Relaxed surfaces of Al2O3 (C2/c)

Miller indices refer to the conventional cell with roughly a = 12.5 Å, b = 7.9 Å, c = 7.9 Å, beta = 108.4°. A slab's termination, or an adsorbate's site, needn't be the most stable one. Unless it was free, the lattice is the bulk crystal's, which may come from another functional.

A (10-1) slab (48 Al and 72 O atoms), relaxed in PBEsol:
120
Lattice="7.9434 0 0 0 12.6316 0 0 0 25.1857" pbc="T T F"
O 2.069 3.352 6.78
O 1.903 9.668 6.78
O 0.243 5.555 7.447
O 3.729 11.87 7.447
Al 1.874 4.905 7.561
Al 2.097 11.22 7.561
Al 2.865 2.213 7.719
O 3.649 5.421 7.744
Al 1.107 8.528 7.719
O 0.323 11.737 7.744
O 6.105 0.836 8.28
O 5.81 7.152 8.28
Al 0.003 0.749 8.432
O 1.892 0.94 8.374
Al 3.969 7.064 8.432
O 2.079 7.256 8.374
O 4.216 2.844 8.619
Al 6.98 5.849 8.645
O 7.699 9.16 8.619
Al 4.935 12.164 8.645
O 7.782 2.562 8.795
O 4.133 8.878 8.795
Al 5.967 2.532 8.991
Al 5.948 8.847 8.991
O 1.981 4.526 9.444
Al 3.945 4.543 9.422
O 5.938 4.505 9.411
O 1.991 10.842 9.444
O 5.977 10.821 9.411
Al 0.027 10.859 9.422
O 0.21 0.003 10.115
O 3.998 0.206 10.065
Al 2.152 0.265 10.105
Al 0.912 3.191 10.061
O 3.762 6.319 10.115
O 7.917 6.522 10.065
Al 1.82 6.581 10.105
Al 3.06 9.507 10.061
O 1.942 1.979 10.78
O 5.909 2.274 10.76
O 2.03 8.294 10.78
O 6.006 8.589 10.76
Al 6.088 4.037 11.32
O 7.939 4.03 11.336
O 3.976 10.346 11.336
Al 5.827 10.353 11.32
Al 4.9 0.984 11.387
O 4.188 4.226 11.396
Al 7.015 7.3 11.387
O 7.727 10.542 11.396
O 2.032 6.023 11.946
O 1.94 12.339 11.946
O 5.986 5.917 11.996
Al 4.023 6.027 11.983
O 5.929 12.233 11.996
Al 7.892 12.342 11.983
O 0.112 1.41 12.608
Al 1.986 1.567 12.593
O 3.859 1.724 12.577
Al 1.01 4.725 12.593
O 3.859 7.725 12.608
Al 1.986 7.883 12.593
O 0.112 8.04 12.577
Al 2.962 11.04 12.593
O 2.032 3.427 13.24
Al 4.023 3.423 13.203
O 5.986 3.532 13.19
O 1.94 9.742 13.24
Al 7.892 9.738 13.203
O 5.929 9.848 13.19
Al 7.015 2.149 13.798
O 4.188 5.223 13.79
O 7.939 5.419 13.849
Al 4.9 8.465 13.798
O 7.727 11.539 13.79
O 3.976 11.735 13.849
Al 6.088 5.412 13.866
Al 5.827 11.728 13.866
O 6.006 0.86 14.425
O 2.03 1.155 14.406
O 5.909 7.176 14.425
O 1.942 7.471 14.406
Al 1.82 2.868 15.08
O 7.917 2.927 15.121
O 3.762 3.13 15.071
Al 0.912 6.258 15.125
Al 2.152 9.184 15.08
O 3.998 9.243 15.121
O 0.21 9.446 15.071
Al 3.06 12.574 15.125
O 1.981 4.923 15.741
O 1.991 11.239 15.741
Al 3.945 4.906 15.764
O 5.938 4.944 15.775
Al 0.027 11.222 15.764
O 5.977 11.26 15.775
Al 5.948 0.602 16.195
Al 5.967 6.918 16.195
O 4.133 0.571 16.391
O 7.782 6.887 16.391
Al 6.98 3.601 16.54
Al 4.935 9.917 16.54
O 7.699 0.29 16.567
O 4.216 6.605 16.567
O 2.079 2.194 16.812
Al 3.969 2.385 16.754
O 1.892 8.509 16.812
Al 0.003 8.701 16.754
O 5.81 2.298 16.906
O 6.105 8.613 16.906
O 3.649 4.028 17.442
O 0.323 10.344 17.442
Al 1.107 0.921 17.466
Al 2.865 7.237 17.466
Al 1.874 4.545 17.625
Al 2.097 10.861 17.625
O 0.243 3.895 17.738
O 3.729 10.211 17.738
O 2.069 6.097 18.406
O 1.903 12.413 18.406

A (001) slab (32 Al and 48 O atoms), relaxed in PBEsol with the first 34 atoms held:
80
Lattice="7.5715 0 0 3.4048 6.7628 0 0 0 28.0887" pbc="T T F"
O 1.617 0.992 11.343
Al 8.18 2.556 11.311
O 7.399 4.312 11.394
O 2.249 3.683 11.925
Al 4.293 6.22 11.892
O 4.382 0.295 12.006
Al 8.832 5.371 12.013
O 10.233 6.437 12.469
Al 5.96 1.34 12.562
O 5.091 3.005 12.655
O 7.538 2.384 13.117
Al 6.492 4.071 13.111
Al 3.46 3.222 13.231
O 5.504 5.758 13.199
O 7.926 5.13 13.73
Al 3.739 0.123 13.813
O 2.731 1.687 13.781
O 5.335 0.916 14.276
Al 1.091 1.861 14.391
O 3.431 4.408 14.506
O 0.509 0.318 15.001
Al 4.857 5.477 14.968
O 6.074 3.989 15.051
Al 6.381 0.357 15.55
O 6.602 6.435 15.583
O 8.701 3.101 15.664
Al 7.664 4.793 15.671
O 9.246 5.565 16.126
Al 2.772 4.04 16.22
O 3.869 2.515 16.313
Al 5.451 3.287 16.769
O 4.414 4.98 16.775
Al 3.329 0.961 16.889
O 6.514 1.646 16.857
O 8.346 2.372 6.706
O 5.719 6.039 7.102
Al 1.372 0.822 7.213
O 2.909 1.639 7.749
Al 3.819 0.057 7.829
Al 1.885 3.2 7.781
O 8.346 5.222 7.847
O 5.386 0.873 8.375
O 3.196 4.385 8.351
O 0.412 0.046 8.489
Al 9.772 6.128 8.599
Al 4.939 5.298 8.703
O 6.058 3.84 8.906
Al 5.558 2.26 9.474
Al 7.609 4.629 9.504
O 6.605 6.255 9.526
O 8.805 3.122 9.571
O 3.897 2.373 10.198
Al 2.933 3.956 10.182
O 9.248 5.498 10.216
O 4.319 5.082 10.572
Al 3.249 0.824 10.676
O 6.588 1.786 10.855
Al 8.246 2.615 17.438
O 1.649 1.023 17.545
O 7.047 4.09 17.459
O 2.077 3.682 17.964
Al 4.447 6.206 18.003
O 4.393 0.374 18.117
Al 5.981 1.19 18.672
O 5.189 2.972 18.659
O 10.435 6.388 18.777
O 7.606 2.282 19.336
Al 9.606 4.838 19.271
Al 6.61 4.007 19.374
O 5.587 5.779 19.354
Al 3.852 0.026 19.784
O 7.977 5.099 19.944
O 2.837 1.54 20.295
Al 4.318 2.681 20.283
O 5.23 1.073 20.364
Al 1.112 1.356 20.418
O 3.224 4.217 20.444
Al 4.585 5.27 20.89
O 5.629 3.831 21.011
O 0.809 0.07 21.496

A (111) slab (48 Al and 72 O atoms), relaxed in PBEsol:
120
Lattice="7.5715 0 0 1.9574 10.9325 0 0 0 27.4429" pbc="T T F"
O 2.628 2.683 7.747
Al 2.025 4.298 7.78
O 7.919 4.52 7.759
Al 4.323 2.355 7.859
O 5.62 6.369 8.044
O 4.947 0.816 8.103
O 5.379 3.646 8.133
O 8.613 7.225 8.121
O 2.248 0.063 8.166
O 7.574 1.834 8.227
O 3.178 5.428 8.229
Al 7.29 6.119 8.28
O 3.666 8.117 8.289
O 6.377 9.061 8.256
O 9.093 9.997 8.281
Al 3.163 9.685 8.922
Al 6.534 0.559 9.009
Al 1.63 1.517 8.979
Al 7.007 3.352 8.996
Al 7.992 8.752 9.041
Al 5.784 10.57 9.002
Al 4.79 5.132 9.128
Al 2.575 6.956 9.117
Al 5.273 7.878 9.085
O 6.587 4.892 9.946
O 6.94 7.486 10.068
O 1.084 3.007 10.191
O 2.012 8.43 10.213
O 4.647 9.562 10.17
O 7.443 10.388 10.199
O 0.728 0.44 10.317
O 3.282 1.216 10.27
O 6.158 2.1 10.319
O 3.852 3.875 10.301
O 1.579 5.726 10.318
O 4.31 6.581 10.291
Al 2.222 4.199 10.889
Al 7.508 6.082 10.911
Al 4.499 2.36 10.966
Al 7.621 1.793 11.45
Al 4.287 10.897 11.42
Al 2.139 8.44 11.952
Al 7.352 10.246 11.957
Al 4.44 6.577 12.096
O 5.713 10.465 12.51
O 6.6 0.549 12.63
O 1.467 1.369 12.568
O 2.739 6.898 12.579
O 8.072 8.728 12.567
O 3.25 9.693 12.596
O 4.539 2.419 12.698
O 2.234 4.153 12.676
O 7.626 6.013 12.674
O 7.177 3.122 12.775
O 4.985 5.033 12.751
O 5.489 7.818 12.752
Al 7.078 7.582 13.65
Al 3.877 3.835 13.721
Al 6.532 4.767 13.67
Al 1.807 5.755 13.692
Al 4.855 9.301 13.721
Al 0.675 0.088 13.793
Al 5.946 1.915 13.751
Al 1.221 2.903 13.773
O 2.768 2.637 14.692
O 8.147 4.548 14.668
O 3.214 5.252 14.745
O 4.221 10.784 14.691
O 7.698 1.657 14.769
O 5.519 3.517 14.767
O 8.725 7.121 14.813
O 6.46 8.91 14.846
O 5.014 0.772 14.864
O 6.286 6.301 14.875
O 3.997 8.137 14.933
O 9.209 9.875 14.876
Al 3.313 1.093 15.347
Al 2.358 8.357 15.486
Al 7.571 10.163 15.491
Al 7.704 5.877 15.993
Al 5.423 7.706 16.023
Al 7.816 1.589 16.532
Al 3.254 5.31 16.477
Al 5.531 3.471 16.554
O 6.174 1.945 17.125
O 3.901 3.795 17.142
O 1.595 5.57 17.124
O 7.025 7.23 17.126
O 3.443 1.09 17.152
O 4.471 6.454 17.173
O 2.268 8.215 17.244
O 7.699 10.173 17.23
O 6.669 4.664 17.252
O 5.063 9.041 17.273
O 0.813 0.184 17.375
O 1.166 2.778 17.497
Al 5.178 0.715 18.326
Al 2.963 2.538 18.314
Al 8.318 4.318 18.447
Al 8.791 7.111 18.433
Al 3.926 8.033 18.441
Al 9.29 9.851 18.402
Al 4.438 10.724 18.358
Al 6.123 6.154 18.464
Al 6.548 8.918 18.52
Al 0.463 1.551 19.163
O 4.575 2.243 19.213
O 7.75 5.836 19.216
O 8.189 8.606 19.162
O 3.333 9.542 19.187
O 6.044 10.486 19.154
O 6.712 0.445 19.321
O 2.374 4.024 19.31
O 2.806 6.854 19.34
O 5.506 7.607 19.277
O 2.133 1.301 19.399
Al 3.43 5.315 19.584
O 7.406 3.15 19.684
Al 5.728 3.372 19.663
O 5.125 4.988 19.696

A (100) slab (64 Al and 96 O atoms), relaxed in PBEsol:
160
Lattice="7.9434 0 0 0 15.5248 0 0 0 26.0706" pbc="T T F"
O 0.056 14.016 7.409
O 7.569 3.193 7.603
O 0.295 6.896 7.748
O 7.722 10.533 7.657
Al 6.22 14.299 7.694
O 4.413 14.625 7.732
O 4.15 3.123 7.8
O 6.348 0.703 7.904
O 1.623 0.765 7.912
O 3.923 7.15 7.881
Al 5.81 3.36 8.046
O 6.03 8.665 8.006
O 4.142 10.592 7.951
O 1.997 12.641 8.042
Al 0 1.488 8.126
O 1.945 4.998 8.092
O 6.132 5.208 8.106
Al 0.064 8.734 8.131
Al 0.186 12.277 8.143
O 6.148 12.488 8.05
Al 1.758 14.478 8.052
Al 0.116 4.999 8.178
O 1.994 8.724 8.172
Al 5.953 10.614 8.163
Al 2.136 6.789 8.264
Al 5.61 6.93 8.449
Al 3.839 8.893 8.36
Al 4.871 0.224 8.997
Al 3.121 3.916 8.968
Al 3.112 11.668 9.046
O 6.021 3.123 9.838
O 1.902 14.72 9.835
Al 1.997 1.071 9.879
O 0.148 1.277 9.893
O 0.112 8.864 9.924
O 6.017 10.809 9.943
O 7.841 12.702 9.894
O 2.083 2.94 10.025
O 7.849 4.973 9.969
O 1.961 6.981 10.045
Al 5.951 12.67 9.993
O 5.933 14.582 9.962
O 3.843 1.048 10.102
O 4.095 4.891 10.145
Al 1.931 8.846 10.131
O 3.806 8.863 10.133
O 2.024 10.738 10.117
O 4.103 12.634 10.13
Al 5.976 4.935 10.16
O 5.958 6.78 10.161
Al 6.997 2.142 10.898
Al 7.002 9.792 10.927
Al 0.945 13.69 10.862
Al 0.936 5.943 10.964
Al 1.88 3.102 11.847
Al 6.075 14.782 11.848
O 5.949 1.13 11.944
O 2.059 1.202 11.921
Al 4.022 1.193 11.938
Al 4.039 8.953 11.929
Al 3.924 12.825 11.937
O 5.904 12.862 11.93
O 7.931 14.745 11.941
O 0.012 3.104 12.049
O 5.884 5.043 12.043
Al 3.875 5.073 11.962
Al 6.06 6.98 11.969
O 2.04 8.968 12.023
O 0.013 10.833 12.018
Al 1.879 10.889 11.951
O 1.982 12.777 12.034
O 1.963 4.964 12.076
O 7.927 6.95 12.082
O 5.967 8.855 12.063
O 3.755 3.11 12.235
O 4.162 6.978 12.235
O 3.778 10.878 12.237
O 4.192 14.758 12.181
Al 1 0.231 12.958
Al 6.933 11.868 12.992
Al 6.944 4.079 13.112
Al 1.01 7.966 13.079
O 4.188 1.2 13.836
O 4.165 8.956 13.834
O 3.782 12.857 13.836
O 3.751 5.077 13.889
O 7.931 1.206 14.021
O 5.961 7.058 14.037
O 5.903 10.867 14.047
O 1.976 10.98 14.008
O 0.017 12.884 13.988
O 2.059 14.792 14.027
O 5.981 14.871 13.995
Al 3.922 3.117 14.133
O 5.884 3.108 14.149
O 1.994 3.18 14.126
O 0.012 5.09 14.13
O 2.039 6.972 14.14
Al 4.019 7.01 14.134
Al 6.064 8.946 14.12
O 7.931 9.002 14.053
Al 3.904 10.882 14.142
Al 1.884 12.855 14.102
Al 4.068 14.762 14.108
Al 6.064 1.208 14.223
Al 1.868 5.053 14.223
Al 0.942 10.042 15.143
Al 7.007 13.891 15.106
Al 0.946 2.168 15.172
Al 6.998 6.145 15.208
O 3.841 7.201 15.941
O 4.137 10.972 15.938
Al 6.012 10.989 15.94
O 1.985 13.054 15.909
Al 1.967 14.9 15.911
O 3.849 14.943 15.925
O 5.861 1.37 16.045
O 4.1 3.262 15.969
O 5.92 9.097 15.953
O 5.982 12.853 16.025
O 2.01 5.253 16.109
Al 1.993 7.165 16.077
O 1.927 9.026 16.128
O 7.832 10.971 16.147
O 0.095 14.861 16.102
O 1.922 1.187 16.233
O 7.795 3.033 16.177
Al 5.946 3.239 16.192
O 6.041 5.115 16.236
O 0.102 7.132 16.176
Al 4.831 8.167 17.025
Al 4.822 0.394 17.102
Al 3.072 4.086 17.074
Al 2.333 12.905 17.622
Al 4.105 10.942 17.711
Al 5.807 13.046 17.807
Al 0 2.822 17.944
Al 7.757 7.558 17.928
Al 1.991 9.22 17.908
O 5.949 11.111 17.898
Al 7.879 11.101 17.94
Al 7.827 14.835 17.892
Al 2.133 0.95 18.025
Al 6.185 5.357 18.018
O 5.947 7.194 18.028
O 1.795 7.347 18.02
O 1.811 14.627 17.965
O 5.998 14.837 17.979
O 3.802 9.243 18.119
O 1.913 11.17 18.064
O 6.32 3.545 18.158
O 1.596 3.607 18.167
O 4.021 12.685 18.19
O 3.793 1.187 18.27
O 3.53 5.21 18.339
O 7.648 12.938 18.322
Al 1.724 5.536 18.376
O 0.221 9.302 18.413
O 0.374 1.117 18.468
O 7.888 5.819 18.662
